Relaxed crystal structures

Y2SiO4(CO3) (P-1), relaxed in r2SCAN:
{"group": "P-1", "cell": {"a": 6.464, "b": 6.579, "c": 6.654, "alpha": 95.62, "beta": 116.35, "gamma": 92.57}, "sites": [["Y", "2i", 0.2437, 0.3317, 0.3113], ["Y", "2i", 0.2489, 0.0858, 0.7983], ["Si", "2i", 0.2365, 0.842, 0.2587], ["C", "2i", 0.3054, 0.5891, 0.7666], ["O", "2i", 0.0204, 0.2483, 0.9377], ["O", "2i", 0.1567, 0.7159, 0.75], ["O", "2i", 0.1679, 0.0161, 0.4114], ["O", "2i", 0.2348, 0.4031, 0.6653], ["O", "2i", 0.3727, 0.6679, 0.4072], ["O", "2i", 0.3862, 0.9667, 0.1591], ["O", "2i", 0.4774, 0.3538, 0.122]]}

YScSi2O7 (C2), relaxed in r2SCAN:
{"group": "C2", "cell": {"a": 6.716, "b": 8.68, "c": 4.683, "beta": 101.65}, "sites": [["Y", "2a", 0, 0, 0], ["Sc", "2a", 0, 0.3885, 0], ["Si", "4c", 0.2197, 0.7048, 0.4138], ["O", "2b", 0, 0.7426, 0.5], ["O", "4c", 0.1169, 0.2, 0.2804], ["O", "4c", 0.2144, 0.546, 0.2268], ["O", "4c", 0.2437, 0.3515, 0.7873]]}
